Relaxed structures: GaAs0.5625Sb0.4375/In0.5625Al0.4375P on InP(001)

Each layer is strained to the substrate's lattice, and an alloy is one quasirandom cell.

A superlattice of the two layers (Al11As15Ga24In13P24Sb9), relaxed in r2SCAN:
96
Lattice="8.3226 0 0 0 8.3226 0 0 0 33.9046" pbc="T T T"
Ga 0.053 0.004 0.684
Ga 4.178 4.176 0.827
Ga 8.306 4.155 0.778
Ga 4.102 8.302 0.762
As 2.053 0.014 2.132
As 2.062 4.149 2.146
As 6.264 4.162 2.229
Sb 6.266 8.309 2.236
Ga 2.069 2.086 3.547
Ga 2.013 6.24 3.485
Ga 6.25 2.168 3.699
Ga 6.346 6.138 3.686
As 0.054 2.1 5.01
As 4.104 2.102 5.01
As 0.082 6.225 5.026
Sb 4.113 6.229 5.069
Ga 0.092 0.01 6.387
Ga 0.111 4.155 6.409
Ga 4.059 0.126 6.493
Ga 4.043 4.043 6.522
As 2.041 0.039 7.917
Sb 6.271 0.043 7.929
As 2.038 4.124 7.929
Sb 6.274 4.125 7.935
Ga 2.068 6.232 9.254
Ga 1.981 2.094 9.361
Ga 6.241 6.249 9.448
Ga 6.369 2.08 9.562
As 0.074 2.095 10.941
Sb 4.116 2.095 10.922
Sb 0.054 6.241 10.937
Sb 4.097 6.225 10.927
Ga 0.116 0.116 12.4
Ga 0.039 4.059 12.443
Ga 4.025 0.007 12.465
Ga 4.133 4.151 12.54
As 6.277 4.111 13.847
As 2.056 0.043 13.929
Sb 6.246 0.042 13.858
As 2.053 4.132 13.906
Ga 6.343 6.14 15.238
Ga 1.994 6.237 15.243
Ga 2.091 2.104 15.362
Ga 6.219 2.176 15.4
As 0.003 2.081 16.711
Sb 4.178 6.147 16.713
As 8.318 6.237 16.669
As 4.147 2.189 16.806
In 4.188 0.056 18.35
In 0 4.171 18.267
In 8.295 8.308 18.295
Al 4.164 4.099 18.36
P 6.165 4.142 19.707
P 2.163 4.239 19.656
P 2.067 8.235 19.78
P 6.256 0.012 19.869
Al 2.096 6.194 21.029
Al 6.226 6.189 21.025
In 2.074 2.119 21.105
Al 6.241 2.128 21.067
P 4.166 6.137 22.297
P 8.317 6.122 22.276
P 4.282 2.177 22.43
P 8.196 2.184 22.437
Al 4.196 4.196 23.714
Al 8.287 4.199 23.719
In 4.2 8.28 23.73
In 8.278 8.27 23.74
P 2.083 4.166 24.924
P 6.239 4.283 25.043
P 2.09 0.001 25.138
P 6.225 8.214 25.261
In 2.102 2.148 26.516
In 6.224 2.146 26.519
In 2.102 6.181 26.513
Al 6.227 6.188 26.514
P 8.21 6.214 27.833
P 4.281 6.115 27.917
P 0.001 2.096 27.957
P 4.165 2.198 28.042
In 4.199 8.278 29.337
In 8.281 8.276 29.346
Al 4.202 4.199 29.363
In 8.273 4.197 29.382
P 2.186 4.292 30.661
P 6.129 4.168 30.823
P 2.084 8.2 30.764
P 6.234 8.317 30.892
In 2.115 2.12 32.03
Al 6.214 2.095 32.103
Al 2.102 6.209 32.075
Al 6.22 6.228 32.113
P 0.01 6.207 33.337
P 8.245 2.111 33.375
P 4.149 6.227 33.389
P 4.245 2.09 33.463
